Relaxed structures: Cmcm CaSO4(001) on Pbcn MgTe2O5(010)

2 cells of CaSO4(001) on 1 of MgTe2O5(010), with [010] along [001]; the film is strained by +3.9% and −3.9% in the plane and +0.5% along its normal. The learned potential PET-MAD placed the film on the substrate, for up to three pairs of terminations. DFT then relaxed up to 6 Å on each side of the interface, with the rest of the substrate held and the rest of the film rigid, and the same atoms of each slab alone.

The interface (12 Ca, 8 Mg, 88 O, 12 S and 16 Te atoms), relaxed in r2SCAN+rVV10:
136
Lattice="5.9394 0 0 0 7.2171 0 0 0 56" pbc="T T F"
O 0.073 1.145 7.352
O 1.482 3.613 7.403
O 2.891 6.09 7.357
Mg 4.453 0.007 7.708
Te 0.037 2.694 8.37
Te 2.926 4.534 8.363
O 3.909 1.411 8.977
O 4.997 5.818 8.972
O 1.053 2.221 9.903
O 1.913 4.995 9.903
Te 2.944 0.961 10.518
Te 0.027 6.255 10.516
O 4.457 0.005 11.445
O 3.236 2.546 11.456
Mg 1.484 3.606 11.51
O 5.671 4.669 11.452
Mg 4.455 3.609 12.743
O 1.485 0 12.796
O 0.295 2.534 12.843
O 2.674 4.683 12.843
Te 0.035 0.96 13.786
Te 2.935 6.257 13.786
O 4.059 2.232 14.311
O 4.85 4.985 14.311
O 1.09 1.376 15.273
O 1.88 5.841 15.273
Te 3.004 2.648 15.798
Te 5.905 4.569 15.798
O 3.265 1.075 16.741
O 5.644 6.142 16.741
Mg 1.485 0 16.84
O 4.455 3.609 16.788
Mg 4.455 0 18.036
O 0.295 1.075 18.136
O 1.485 3.609 18.089
O 2.674 6.142 18.136
Te 0.035 2.648 19.079
Te 2.935 4.569 19.079
O 4.059 1.376 19.604
O 4.85 5.841 19.604
O 1.09 2.232 20.566
O 1.88 4.985 20.566
Te 3.004 0.96 21.091
Te 5.905 6.257 21.091
O 3.265 2.534 22.034
O 5.644 4.683 22.034
O 4.455 0 22.081
Mg 1.485 3.609 22.134
O 1.628 0.068 23.365
O 0.284 2.536 23.43
Mg 4.446 3.566 23.361
O 2.694 4.667 23.47
Te 3.03 6.276 24.348
Te 0.098 0.941 24.363
O 4.009 2.04 24.942
O 4.917 4.881 24.984
O 1.937 5.965 25.834
O 1.06 1.419 25.876
Te 0.236 4.391 26.293
Te 3.253 2.653 26.557
Mg 1.369 0.042 27.341
O 4.947 3.211 27.277
O 3.104 1.14 27.64
O 0.043 5.738 27.565
O 3.384 5.024 28.648
O 0.541 1.281 28.782
O 1.621 3.831 29.797
S 2.526 5.013 29.835
Ca 5.457 5.014 29.8
O 1.691 6.247 29.852
O 4.716 0.156 30.032
S 5.595 1.339 29.974
Ca 2.636 1.428 29.991
O 4.748 2.549 29.955
O 3.383 4.956 31.043
O 0.554 1.386 31.146
O 5.881 5.022 32.22
O 2.963 1.424 32.251
O 4.694 0.211 33.444
Ca 0.871 1.408 33.445
S 3.84 1.417 33.439
O 4.703 2.616 33.448
O 1.696 3.819 33.401
S 0.832 5.021 33.402
Ca 3.81 5.017 33.402
O 1.704 6.219 33.395
O 2.936 1.418 34.605
O 5.906 5.027 34.605
O 0.496 1.392 35.754
O 3.465 5 35.754
O 4.672 0.185 36.931
Ca 2.569 1.388 36.932
S 5.542 1.382 36.932
O 4.678 2.578 36.933
O 1.702 3.794 36.931
S 2.572 4.991 36.932
Ca 5.538 4.997 36.932
O 1.708 6.187 36.933
O 0.496 1.393 38.109
O 3.466 5.002 38.109
O 2.937 1.419 39.258
O 5.907 5.027 39.258
O 4.694 0.23 40.434
Ca 0.863 1.425 40.435
S 3.829 1.428 40.435
O 4.697 2.624 40.437
O 1.724 3.839 40.434
S 0.86 5.037 40.435
Ca 3.832 5.034 40.435
O 1.727 6.232 40.437
O 2.936 1.418 41.612
O 5.906 5.027 41.612
O 0.496 1.392 42.761
O 3.465 5 42.761
O 4.678 0.198 43.933
S 5.541 1.397 43.937
O 4.684 2.6 43.934
O 1.708 3.807 43.933
S 2.571 5.005 43.937
O 1.714 6.208 43.934
Ca 2.573 1.402 43.953
Ca 5.542 5.011 43.953
O 0.48 1.395 45.129
O 3.449 5.004 45.129
O 2.956 1.412 46.268
O 5.925 5.021 46.268
Ca 0.843 1.411 47.411
Ca 3.813 5.019 47.411
O 4.656 0.218 47.54
S 3.767 1.412 47.52
O 4.658 2.604 47.538
O 1.686 3.826 47.54
S 0.798 5.021 47.52
O 1.688 6.213 47.538
O 2.837 1.413 48.648
O 5.806 5.022 48.648

The strained slab of Cmcm CaSO4(001) alone (12 Ca, 48 O and 12 S atoms), relaxed in r2SCAN+rVV10:
72
Lattice="5.9394 0 0 0 7.2171 0 0 0 33.6" pbc="T T F"
O 0.598 1.404 6.837
O 3.568 5.013 6.837
O 4.722 0.21 7.952
S 5.612 1.405 7.968
O 4.723 2.599 7.951
O 1.753 3.819 7.952
S 2.642 5.013 7.968
O 1.753 6.207 7.951
Ca 2.594 1.405 8.072
Ca 5.564 5.013 8.072
O 0.488 1.405 9.216
O 3.457 5.014 9.216
O 2.948 1.416 10.354
O 5.918 5.025 10.354
O 4.687 0.213 11.546
Ca 0.858 1.413 11.532
S 3.829 1.416 11.544
O 4.692 2.617 11.544
O 1.717 3.822 11.546
S 0.859 5.025 11.544
Ca 3.828 5.021 11.532
O 1.722 6.225 11.544
O 2.938 1.42 12.722
O 5.908 5.029 12.722
O 0.498 1.394 13.871
O 3.467 5.002 13.871
O 4.674 0.187 15.048
Ca 2.571 1.39 15.049
S 5.544 1.384 15.049
O 4.681 2.58 15.05
O 1.704 3.796 15.048
S 2.574 4.992 15.049
Ca 5.541 4.999 15.049
O 1.711 6.189 15.05
O 0.498 1.395 16.226
O 3.468 5.003 16.226
O 2.94 1.42 17.375
O 5.91 5.029 17.375
O 4.696 0.232 18.551
Ca 0.865 1.427 18.552
S 3.832 1.43 18.552
O 4.699 2.626 18.554
O 1.727 3.841 18.551
S 0.862 5.039 18.552
Ca 3.835 5.036 18.552
O 1.729 6.234 18.554
O 2.938 1.42 19.729
O 5.908 5.029 19.729
O 0.498 1.394 20.877
O 3.467 5.002 20.877
O 4.68 0.2 22.049
O 1.71 3.808 22.049
Ca 2.575 1.404 22.069
S 5.543 1.399 22.054
O 4.686 2.601 22.051
S 2.574 5.007 22.054
Ca 5.545 5.013 22.069
O 1.717 6.21 22.051
O 0.482 1.397 23.246
O 3.452 5.006 23.246
O 2.958 1.414 24.385
O 5.928 5.023 24.385
Ca 0.846 1.412 25.528
Ca 3.815 5.021 25.528
S 3.77 1.414 25.636
S 0.8 5.022 25.636
O 4.658 0.22 25.657
O 4.66 2.606 25.655
O 1.688 3.828 25.657
O 1.691 6.214 25.655
O 2.839 1.415 26.765
O 5.809 5.024 26.765
